Relaxed structures from a DFT study of C2H5 adsorbed on Al/Ir-terminated IrAl(110)

They can include metastable forms and reference structures, such as a clean host or a free molecule. Learned potentials proposed many of the starting structures, and made any amorphous part.

A slab (Al32C2H5Ir32), relaxed in rev-vdW-DF2 with the first 32 atoms held:
71
Lattice="10.4141 0 0 -3.4714 9.8185 0 0 0 22.5" pbc="T T F"
Ir 0.868 1.227 6
Al 3.471 1.227 6
Ir 6.075 1.227 6
Al 8.678 1.227 6
Al 0 3.682 6
Ir 2.603 3.682 6
Al 5.207 3.682 6
Ir 7.81 3.682 6
Ir -0.868 6.136 6
Al 1.736 6.136 6
Ir 4.339 6.136 6
Al 6.943 6.136 6
Al -1.736 8.591 6
Ir 0.868 8.591 6
Al 3.471 8.591 6
Ir 6.075 8.591 6
Al 0 0 8.126
Ir 2.603 0 8.126
Al 5.207 0 8.126
Ir 7.81 0 8.126
Ir -0.868 2.455 8.126
Al 1.736 2.455 8.126
Ir 4.339 2.455 8.126
Al 6.943 2.455 8.126
Al -1.736 4.909 8.126
Ir 0.868 4.909 8.126
Al 3.471 4.909 8.126
Ir 6.075 4.909 8.126
Ir -2.603 7.364 8.126
Al 0 7.364 8.126
Ir 2.603 7.364 8.126
Al 5.207 7.364 8.126
Ir 0.864 1.23 10.194
Ir 6.073 1.227 10.199
Ir 2.603 3.68 10.199
Ir 7.778 3.704 10.204
Ir -0.869 6.138 10.198
Ir 4.372 6.114 10.205
Ir 0.871 8.588 10.194
Ir 6.076 8.592 10.2
Al 3.466 1.22 10.268
Al 8.675 1.234 10.272
Al -0.007 3.682 10.272
Al 5.203 3.676 10.313
Al 1.742 6.136 10.272
Al 6.947 6.144 10.313
Al -1.73 8.6 10.269
Al 3.475 8.586 10.273
Ir 2.604 0.003 12.281
Ir 7.81 0.003 12.279
Ir 4.308 2.415 12.282
Ir 9.532 2.463 12.27
Ir 0.868 4.908 12.277
Ir -2.574 7.408 12.281
Ir 2.61 7.36 12.269
Ir 6.074 4.922 12.437
Al 0.003 0.025 12.534
Al 1.71 2.444 12.533
Al 6.933 2.45 12.478
Al -1.728 4.918 12.471
Al 3.465 4.904 12.476
Al 0.019 7.376 12.531
Al 5.21 7.377 12.481
Al 1.732 9.796 12.533
C 6.188 4.934 14.622
H 6.925 4.174 14.925
H 6.617 5.903 14.915
H 4.459 3.697 15.149
H 4.117 5.446 15.144
C 4.885 4.687 15.376
H 5.06 4.735 16.467

A slab (Al32C2H5Ir32), relaxed in rev-vdW-DF2 with the first 32 atoms held:
71
Lattice="10.4141 0 0 -3.4714 9.8185 0 0 0 22.5" pbc="T T F"
Ir 0.868 1.227 6
Al 3.471 1.227 6
Ir 6.075 1.227 6
Al 8.678 1.227 6
Al 0 3.682 6
Ir 2.603 3.682 6
Al 5.207 3.682 6
Ir 7.81 3.682 6
Ir -0.868 6.136 6
Al 1.736 6.136 6
Ir 4.339 6.136 6
Al 6.943 6.136 6
Al -1.736 8.591 6
Ir 0.868 8.591 6
Al 3.471 8.591 6
Ir 6.075 8.591 6
Al 0 0 8.126
Ir 2.603 0 8.126
Al 5.207 0 8.126
Ir 7.81 0 8.126
Ir -0.868 2.455 8.126
Al 1.736 2.455 8.126
Ir 4.339 2.455 8.126
Al 6.943 2.455 8.126
Al -1.736 4.909 8.126
Ir 0.868 4.909 8.126
Al 3.471 4.909 8.126
Ir 6.075 4.909 8.126
Ir -2.603 7.364 8.126
Al 0 7.364 8.126
Ir 2.603 7.364 8.126
Al 5.207 7.364 8.126
Ir 0.9 1.205 10.204
Ir 6.075 1.229 10.199
Ir 2.606 3.682 10.199
Ir 7.814 3.68 10.194
Ir -0.869 6.136 10.2
Ir 4.335 6.139 10.194
Ir 0.835 8.614 10.205
Ir 6.076 8.589 10.198
Al 3.475 1.233 10.313
Al 8.685 1.227 10.272
Al 0.003 3.676 10.272
Al 5.213 3.69 10.268
Al 1.732 6.142 10.273
Al 6.937 6.128 10.269
Al -1.74 8.584 10.313
Al 3.465 8.592 10.272
Ir 7.81 0.002 12.277
Ir -0.853 2.446 12.269
Ir 4.37 2.495 12.282
Ir 0.868 4.906 12.279
Ir 6.075 4.906 12.281
Ir 7.782 7.32 12.282
Ir 2.597 7.368 12.269
Ir -0.866 9.806 12.436
Al 5.213 0.005 12.477
Al 1.746 2.459 12.478
Al 6.969 2.466 12.533
Al 3.475 4.932 12.532
Al 8.676 4.884 12.534
Al -0.002 7.351 12.482
Al 5.188 7.352 12.532
Al 6.935 9.81 12.471
C -0.995 9.809 14.621
H 1.699 0.712 14.917
H -1.375 8.821 14.919
H 4.142 1.315 15.14
H 1.095 9.404 15.158
C 3.762 0.31 15.379
H 3.583 0.266 16.468

A slab (Al32C2H5Ir32), relaxed in rev-vdW-DF2 with the first 32 atoms held:
71
Lattice="10.4141 0 0 -3.4714 9.8185 0 0 0 22.5" pbc="T T F"
Ir 0.868 1.227 6
Al 3.471 1.227 6
Ir 6.075 1.227 6
Al 8.678 1.227 6
Al 0 3.682 6
Ir 2.603 3.682 6
Al 5.207 3.682 6
Ir 7.81 3.682 6
Ir -0.868 6.136 6
Al 1.736 6.136 6
Ir 4.339 6.136 6
Al 6.943 6.136 6
Al -1.736 8.591 6
Ir 0.868 8.591 6
Al 3.471 8.591 6
Ir 6.075 8.591 6
Al 0 0 8.126
Ir 2.603 0 8.126
Al 5.207 0 8.126
Ir 7.81 0 8.126
Ir -0.868 2.455 8.126
Al 1.736 2.455 8.126
Ir 4.339 2.455 8.126
Al 6.943 2.455 8.126
Al -1.736 4.909 8.126
Ir 0.868 4.909 8.126
Al 3.471 4.909 8.126
Ir 6.075 4.909 8.126
Ir -2.603 7.364 8.126
Al 0 7.364 8.126
Ir 2.603 7.364 8.126
Al 5.207 7.364 8.126
Ir 0.871 1.224 10.194
Ir 6.077 1.227 10.198
Ir 2.602 3.681 10.199
Ir 7.807 3.684 10.194
Ir -0.867 6.135 10.199
Ir 4.307 6.16 10.205
Ir 0.9 8.568 10.204
Ir 6.075 8.592 10.199
Al 3.474 1.221 10.272
Al 8.685 1.236 10.269
Al -0.005 3.674 10.268
Al 5.204 3.688 10.272
Al 1.732 6.131 10.313
Al 6.937 6.138 10.273
Al -1.729 8.59 10.272
Al 3.477 8.598 10.313
Ir 7.843 0.042 12.281
Ir -0.865 2.456 12.281
Ir 4.337 2.455 12.277
Ir 0.841 4.867 12.282
Ir 6.069 4.914 12.269
Ir -2.601 7.364 12.279
Ir -0.855 9.809 12.27
Ir 2.615 7.368 12.437
Al 0.023 0.011 12.534
Al 5.213 0.011 12.472
Al 1.734 2.427 12.533
Al 6.947 2.477 12.531
Al 3.469 4.902 12.476
Al 8.659 4.898 12.532
Al -0.002 7.353 12.478
Al 5.218 7.371 12.481
C 2.603 7.471 14.622
H 1.661 7.952 14.928
H 3.403 8.166 14.917
H 1.932 5.452 15.143
H 3.703 5.642 15.14
C 2.751 6.151 15.373
H 2.746 6.329 16.464
